Relaxed structures: I4/m Ti5Se4(110) on Pmc21 InGaN2(110) [wurtzite (10-10)]

3 cells of Ti5Se4(110) on 2 of InGaN2(110), with [1-13] along [1-11]; the film is strained by +4.3% and −1.4% in the plane and −0.7% along its normal. The learned potential PET-MAD placed the film on the substrate, for up to three pairs of terminations. DFT then relaxed up to 6 Å on each side of the interface, with the rest of the substrate held and the rest of the film rigid, and the same atoms of each slab alone.

The interface (32 Ga, 32 In, 64 N, 24 Se and 30 Ti atoms), relaxed in r2SCAN+rVV10:
182
Lattice="5.4497 6.7356 0 -5.4497 6.7356 0 0 0 48" pbc="T T F"
N -0.553 2.797 6.608
N -0.804 5.939 6.588
N 4.645 5.939 6.588
N -0.553 9.532 6.608
In -2.593 9.474 6.702
In 2.856 9.474 6.702
Ga -2.579 6.052 6.929
Ga 2.87 6.052 6.929
In -0.024 0.948 7.437
Ga -0.04 4.426 7.438
N -3.535 4.494 7.406
N 1.915 4.494 7.406
In -0.024 7.684 7.437
Ga -0.04 11.161 7.438
N -3.321 7.672 7.593
N 2.129 7.672 7.593
N -0.549 4.467 9.416
N -0.549 11.202 9.416
In -2.716 4.386 9.474
In 2.733 4.386 9.474
N -0.775 7.609 9.501
N 4.674 7.609 9.501
Ga -2.704 7.711 9.524
Ga 2.746 7.711 9.524
N -3.508 6.156 10.34
N 1.942 6.156 10.34
In -0.016 2.638 10.411
Ga -0.01 6.076 10.395
In -0.016 9.373 10.411
Ga -0.01 12.812 10.395
N -3.29 9.318 10.473
N 2.159 9.318 10.473
In -2.724 6.063 12.331
N -0.553 6.12 12.298
In 2.726 6.063 12.331
N 4.896 6.12 12.298
N -0.774 2.545 12.416
N -0.774 9.281 12.416
Ga -2.717 9.366 12.367
Ga 2.732 9.366 12.367
N -3.499 7.824 13.249
N 1.951 7.824 13.249
Ga 0.008 1.003 13.298
In 0.001 4.306 13.334
Ga 0.008 7.738 13.298
In 0.001 11.042 13.334
N -3.278 4.249 13.367
N 2.172 4.249 13.367
N -0.553 1.042 15.199
In -2.724 7.72 15.232
In 2.726 7.72 15.232
N -0.553 7.778 15.199
N -0.774 4.202 15.317
Ga -2.717 4.288 15.268
Ga 2.732 4.288 15.268
N -0.774 10.938 15.317
N 1.951 2.746 16.15
N 1.951 9.481 16.15
Ga 0.007 2.66 16.199
In 0.001 5.963 16.235
Ga 0.008 9.396 16.199
In 0.001 12.699 16.235
N -3.278 5.906 16.268
N 2.172 5.906 16.268
N -0.553 2.699 18.1
In -2.724 9.378 18.133
N -0.553 9.435 18.1
In 2.726 9.378 18.133
Ga -2.717 5.946 18.17
N -0.774 5.86 18.219
Ga 2.732 5.946 18.17
N 4.676 5.86 18.219
In 0.001 0.885 19.137
Ga 0.007 4.317 19.1
N -3.499 4.403 19.051
N 1.951 4.403 19.051
In 0.001 7.621 19.137
Ga 0.008 11.053 19.1
N -3.278 7.563 19.169
N 2.172 7.563 19.169
In -2.724 4.299 21.034
In 2.726 4.299 21.034
N -0.553 4.357 21.001
N -0.553 11.092 21.001
N -0.774 7.517 21.12
N 4.676 7.517 21.12
Ga -2.717 7.603 21.071
Ga 2.732 7.603 21.071
In 0.001 2.542 22.038
Ga 0.008 5.975 22.001
N -3.499 6.06 21.952
N 1.951 6.06 21.952
In 0.001 9.278 22.038
Ga 0.007 12.71 22.001
N -3.278 9.221 22.07
N 2.172 9.221 22.07
In -2.735 5.963 23.944
N -0.566 6.007 23.877
In 2.722 5.965 23.942
N -0.563 12.729 23.874
N -0.782 2.426 24.016
N -0.775 9.185 24.019
Ga -2.723 9.254 23.989
Ga 2.719 9.257 23.992
Ga 0.017 7.617 24.836
Ga -0.006 0.85 24.852
In 0.013 4.205 24.877
N -3.509 7.708 24.887
N 1.956 7.708 24.883
In -0.011 10.958 24.947
N -3.286 4.16 24.987
N 2.172 4.153 24.971
N -0.606 0.801 26.732
N -0.58 7.625 26.696
N -0.777 4.009 26.875
Ga -2.714 4.11 26.915
Ga 2.661 4.143 26.927
In -2.732 7.641 26.918
In 2.674 7.618 26.946
N -0.839 10.825 26.94
Ga 0.109 2.438 27.397
Ga 0.085 9.248 27.476
N 1.891 2.632 27.747
N 1.89 9.394 27.744
In -0.195 5.823 27.815
N 2.035 5.752 27.972
N -2.769 5.76 28.057
In -0.142 12.549 28.069
Ti -2.382 5.965 29.92
Ti 1.903 5.955 29.932
Se -0.266 7.805 30.127
Se 3.361 7.976 30.335
Se -3.851 7.959 30.4
Ti -0.248 12.855 30.73
Se -0.253 4.37 30.794
Se 3.406 4.252 31.061
Se 1.57 10.991 31.086
Ti -0.246 2.04 32.047
Ti 1.511 8.623 32.04
Ti -2.002 8.626 32.054
Ti -0.235 6.485 32.394
Ti 3.298 6.496 32.532
Ti -3.806 6.482 32.556
Ti -1.941 4.364 32.827
Ti 1.464 4.359 32.809
Ti -0.254 11.029 32.947
Se 1.561 2.007 33.923
Se 3.397 8.746 33.913
Se -0.242 8.676 33.95
Ti -2.114 6.919 34.63
Ti 1.625 6.928 34.628
Ti 5.203 6.932 34.625
Se -3.881 5.017 34.732
Se 3.387 5.027 34.72
Se -0.239 5.102 34.682
Se -0.245 1.145 37.014
Se -2.061 7.881 37.014
Se 1.572 7.881 37.014
Ti -3.877 6.009 37.1
Ti -0.244 6.009 37.1
Ti 3.389 6.009 37.1
Se -2.062 4.191 37.812
Se 1.571 4.191 37.812
Se -0.246 10.927 37.812
Ti -3.877 8.568 38.827
Ti -0.244 8.568 38.827
Ti 3.389 8.568 38.827
Ti -2.062 6.424 39.21
Ti 1.572 6.424 39.21
Ti -0.245 13.16 39.21
Ti -0.244 4.248 39.708
Ti 3.389 4.248 39.708
Ti 1.573 10.983 39.708
Se -0.245 1.909 40.723
Se -2.061 8.645 40.723
Se 1.572 8.645 40.723
Ti -3.879 6.832 41.158
Ti -0.246 6.832 41.158
Ti 3.387 6.832 41.158
Se -2.062 5.004 41.474
Se 1.571 5.004 41.474
Se -0.245 11.74 41.474

The strained slab of I4/m Ti5Se4(110) alone (24 Se and 30 Ti atoms), relaxed in r2SCAN+rVV10:
54
Lattice="5.4497 6.7356 0 -5.4497 6.7356 0 0 0 25.6" pbc="T T F"
Se -3.881 7.875 7.188
Se -0.247 7.875 7.188
Se 3.386 7.875 7.188
Ti -2.064 6.06 7.508
Ti 1.569 6.06 7.508
Ti -0.248 12.795 7.508
Se -0.248 4.248 7.909
Se 3.385 4.248 7.909
Se 1.569 10.984 7.909
Ti -0.247 1.928 8.953
Ti -2.064 8.663 8.953
Ti 1.569 8.663 8.953
Ti -3.88 6.44 9.441
Ti -0.247 6.44 9.441
Ti 3.386 6.44 9.441
Ti -2.064 4.268 9.814
Ti 1.569 4.268 9.815
Ti -0.248 11.003 9.815
Se -3.88 8.669 10.842
Se -0.247 8.669 10.842
Se 3.386 8.669 10.842
Se -3.88 4.992 11.646
Se -0.247 4.992 11.646
Se 3.386 4.992 11.646
Ti -2.064 6.869 11.555
Ti 1.569 6.869 11.555
Ti 5.203 6.869 11.555
Se -0.246 1.137 13.935
Se -2.062 7.872 13.935
Se 1.571 7.872 13.935
Ti -3.878 6 14.021
Ti -0.245 6 14.021
Ti 3.388 6 14.021
Se -2.063 4.182 14.733
Se 1.57 4.182 14.733
Se -0.247 10.918 14.733
Ti -3.878 8.559 15.748
Ti -0.245 8.559 15.748
Ti 3.388 8.559 15.748
Ti -2.063 6.415 16.131
Ti 1.571 6.415 16.131
Ti -0.246 13.151 16.131
Ti -0.245 4.239 16.629
Ti 3.388 4.239 16.629
Ti 1.572 10.975 16.629
Se -0.246 1.9 17.644
Se -2.062 8.636 17.644
Se 1.571 8.636 17.644
Ti -3.88 6.823 18.079
Ti -0.247 6.823 18.079
Ti 3.386 6.823 18.079
Se -2.063 4.995 18.394
Se 1.57 4.995 18.394
Se -0.246 11.731 18.394
